Y2TeO6 (I-42m)

This crystal was modelled from Y2SO6 (I-42m; itself a constructed crystal) by replacing S by Te.

How was it computed?
Structure relaxed by HSE06 in the program VASP. Also run on that structure: G0W0@r2SCAN (VASP). Relaxed separately: r2SCAN (VASP).

Computing times, on virtual CPUs of a shared Intel Xeon server
Method | k-points | One run
HSE06 (VASP) | 4×4×4 | 11 min on 16 CPUs
r2SCAN (VASP) | 7×7×7 | 3.5 min on 1 CPU
revTPSS (VASP) | 7×7×7 | 3.1 min on 2 CPUs
rMS-RPBEl (VASP) | 7×7×7 | 3.5 min on 1 CPU
HSE12s (VASP) | 4×4×4 | 11 min on 16 CPUs
G0W0@r2SCAN (VASP) | 4×4×4 | 18 min on 16 CPUs
evGW@r2SCAN (VASP) | 3×3×3 | 18 min on 16 CPUs
G0W0+BSE (VASP) | 5×5×5 | 14 min on 16 CPUs
One run is the wall time to compute the 9-atom cell from scratch, at fixed geometry with those k-points, plus any analysis of its bands, orbitals and charges, which differs between methods. Semilocal runs correct the energies, forces and stresses of HSE06 (VASP) for a coarse k-mesh, and a single run's time leaves them out. The time of a method with +BSE in its name includes its semilocal bands and screening, but not the run whose gap it borrows.

A machine-learned potential finds that this structure, once disturbed, distorts and gains at least 122 meV per atom. The G0W0@r2SCAN gap is rough, as its basis and k-mesh aren't fully converged. Spin-orbit coupling is left out of the properties listed below, though the crystal holds Te. The HSE06 k-mesh is coarse, which can put its gap about 0.05 eV off.

Where are the atoms?
The crystal is tetragonal (I-42m). Its primitive cell in POSCAR format:
Y2TeO6
1.0
-4.0498 0 0
0 4.0498 0
2.0249 -2.0249 -7.8112
O Te Y
6 1 2
Direct
0.25 0.75 0.5
0.75 0.25 0.5
0.6836 0.6836 0.8552
0.3164 0.8284 0.1448
0.1716 0.1716 0.8552
0.8284 0.3164 0.1448
0 0 0
0.6848 0.6848 0.3697
0.3152 0.3152 0.6303

Y has 6 O at 2.27 to 2.29 Å; Te has 4 O at 1.80 Å.

What does the calculation predict?
Property | HSE06 | G0W0@r2SCAN | r2SCAN
Band gap (eV) | 4.06 | 4.85 | 2.81
Formation energy (eV/atom) | −2.452 | n/a | −2.591
Volume per atom (Å³) | 14.23 | n/a | 14.32
Harmonic-mean electron mass (m_e) | 0.648 | n/a | 0.676

In HSE06 the gap is indirect; the valence edge is mainly O p. evGW@r2SCAN tends to overestimate gaps. The self-consistent evGW@r2SCAN in the program VASP gives a band gap of 5.66 eV. Excitons were added by the Bethe-Salpeter equation (G0W0+BSE, in VASP), on r2SCAN bands moved rigidly to the gap of G0W0@r2SCAN. In tests, such excitons' binding energies lay 10 to 90% above those of published calculations. The ions are held still. In a polar crystal their screening weakens the real binding, at times severalfold if it is well under 1 eV. The equation's k-mesh and limited bands can put its refractive index 5% off, or 10% near the absorption edge. Too narrow a borrowed gap puts the excitons too low by as much, and an index too high. In G0W0+BSE, the lowest direct exciton's binding energy is 1.20 eV, the lowest bright exciton's energy is 4.30 eV and the mean refractive index at 589 nm is 1.93. The binding energy counts from the smallest direct gap, and that exciton is dark or weak.

What is known of its stability?
At 0 K, the machine-learned potential MACE-MPA-0 finds it unstable, with imaginary vibration in a supercell of 36 atoms (down to 109i cm⁻¹).